Relaxed structures from a DFT study of the aqueous equilibrium H2S2O3 ⇌ HS2O3⁻ + H⁺; ligand, in any protonation state: thiosulfate

They can include metastable forms and fragments. Learned potentials proposed many of the starting structures.

A dissolved species (2 H, 3 O and 2 S atoms, singlet), relaxed in B3LYP-D4 in a continuum of water:
7
pbc="F F F"
S 1.038 -0.551 -1.287
S -0.261 0.509 -0.052
O 0.386 1.772 0.157
O -1.603 0.444 -0.545
O -0.311 -0.297 1.311
H 0.213 -1.621 -1.389
H 0.537 -0.256 1.804

A dissolved species (2 H, 3 O and 2 S atoms, singlet), relaxed in B3LYP-D4 in a continuum of water:
7
pbc="F F F"
S 1.448 -0.4 -0.962
S -0.15 0.585 -0.057
O 0.294 1.934 0.122
O -1.368 0.29 -0.756
O -0.251 -0.006 1.41
H 0.739 -1.532 -1.193
H -0.713 -0.871 1.435

A dissolved species (1 H, 3 O and 2 S atoms, charge -1, singlet), relaxed in B3LYP-D4 in a continuum of water:
6
pbc="F F F"
S -0.559 0.132 1.506
S -0.05 0.102 -0.577
O 0.028 -1.304 -0.964
O -1.183 0.817 -1.158
O 1.225 0.804 -0.703
H 0.54 -0.551 1.895

A dissolved species with 12 outer waters (25 H, 15 O and 2 S atoms, charge -1, singlet), relaxed in B3LYP-D4 in a continuum of water:
42
pbc="F F F"
S -0.48 -1.36 3.206
S -0.614 -0.2 1.44
O -0.385 -1.101 0.308
O -1.988 0.297 1.514
O 0.397 0.852 1.526
H 0.8 -1.733 2.975
O 5.074 1.591 1.017
H 5.914 1.444 1.476
H 5.25 1.353 0.07
O -3.175 1.516 -0.795
H -2.798 1.139 0.022
H -3.896 0.887 -1.046
O 2.402 -1.908 -0.059
H 2.744 -1.331 0.667
H 1.435 -1.787 -0.005
O 3.111 -0.113 1.919
H 2.271 0.377 1.843
H 3.81 0.509 1.602
O -2.156 -3.197 -0.242
H -2.131 -3.352 -1.199
H -1.507 -2.477 -0.087
O -5.167 -0.287 -1.4
H -5.032 -0.704 -2.265
H -4.987 -1.004 -0.739
O 2.88 -0.024 -2.057
H 2.282 0.694 -1.733
H 2.741 -0.753 -1.407
O -4.572 -2.144 0.508
H -3.716 -2.565 0.241
H -5.204 -2.875 0.578
O 5.365 0.945 -1.622
H 5.993 0.223 -1.775
H 4.468 0.555 -1.815
O 1.186 1.926 -1.077
H 0.983 1.625 -0.172
H 0.356 1.749 -1.586
O -2.643 2.732 2.857
H -2.407 1.902 2.397
H -2.628 3.404 2.159
O -1.084 1.363 -2.526
H -1.87 1.393 -1.919
H -1.019 0.436 -2.802

A dissolved species with 12 outer waters (25 H, 15 O and 2 S atoms, charge -1, singlet), relaxed in B3LYP-D4 in a continuum of water:
42
pbc="F F F"
S -0.69 -0.158 4.162
S -1.2 0.445 2.201
O -0.664 -0.565 1.282
O -2.657 0.483 2.243
O -0.588 1.759 1.976
H 0.644 -0.233 3.905
O -0.898 0.336 -3.368
H -0.606 -0.539 -3.012
H -1.697 0.587 -2.84
O 0.744 2.199 -2.352
H 0.182 1.506 -2.802
H 1.007 2.822 -3.046
O -0.038 -2.093 -2.386
H -0.671 -2.295 -1.662
H 0.827 -1.942 -1.938
O 2.767 1.02 -0.887
H 2.065 1.459 -1.424
H 2.587 1.294 0.047
O 2.391 -1.619 -1.1
H 2.568 -0.636 -1.04
H 3.185 -2.009 -1.497
O 1.566 -2.312 1.434
H 1.936 -2.128 0.538
H 0.724 -1.816 1.436
O -1.899 -2.45 -0.317
H -1.458 -1.883 0.353
H -1.967 -3.326 0.091
O -4.003 -0.594 -0.065
H -3.664 -0.219 0.771
H -3.402 -1.352 -0.23
O 2.267 1.767 1.719
H 1.296 1.856 1.786
H 2.468 0.977 2.274
O -2.994 1.303 -1.85
H -3.364 0.642 -1.218
H -2.435 1.905 -1.305
O 2.573 -0.53 3.215
H 2.334 -1.256 2.581
H 3.381 -0.816 3.666
O -1.205 3.004 -0.534
H -0.958 2.614 0.327
H -0.456 2.791 -1.137

A dissolved species with 12 outer waters (25 H, 15 O and 2 S atoms, charge -1, singlet), relaxed in B3LYP-D4 in a continuum of water:
42
pbc="F F F"
S -0.718 -3.224 1.788
S -1.215 -1.497 0.69
O -0.415 -1.509 -0.538
O -2.646 -1.645 0.45
O -0.89 -0.341 1.544
H 0.605 -2.877 1.906
O 2.391 -1.446 -0.75
H 1.413 -1.498 -0.719
H 2.581 -0.496 -0.555
O -2.545 0.456 3.694
H -1.885 0.133 3.046
H -2.612 -0.252 4.353
O -1.135 2.428 0.859
H -1.054 1.486 1.103
H -2.085 2.531 0.612
O -3.829 2.529 0.215
H -4.113 1.732 0.734
H -4.3 3.273 0.618
O 0.618 2.407 -1.26
H 0.238 1.701 -1.839
H -0.035 2.485 -0.521
O -4.43 0.263 1.636
H -3.896 0.374 2.456
H -3.933 -0.423 1.148
O 1.714 0.426 2.428
H 0.795 0.216 2.172
H 2.115 0.771 1.599
O 1.223 -0.54 -4.687
H 1.673 0.225 -5.076
H 1.938 -1.054 -4.232
O -0.499 0.352 -2.714
H 0.117 0.015 -3.409
H -0.503 -0.331 -2.016
O 2.43 -2.246 1.967
H 2.247 -1.328 2.276
H 2.547 -2.119 1.001
O 2.696 1.202 -0.069
H 3.508 1.708 -0.221
H 1.964 1.699 -0.535
O 3.066 -2.024 -3.321
H 3.986 -1.752 -3.459
H 2.872 -1.811 -2.372
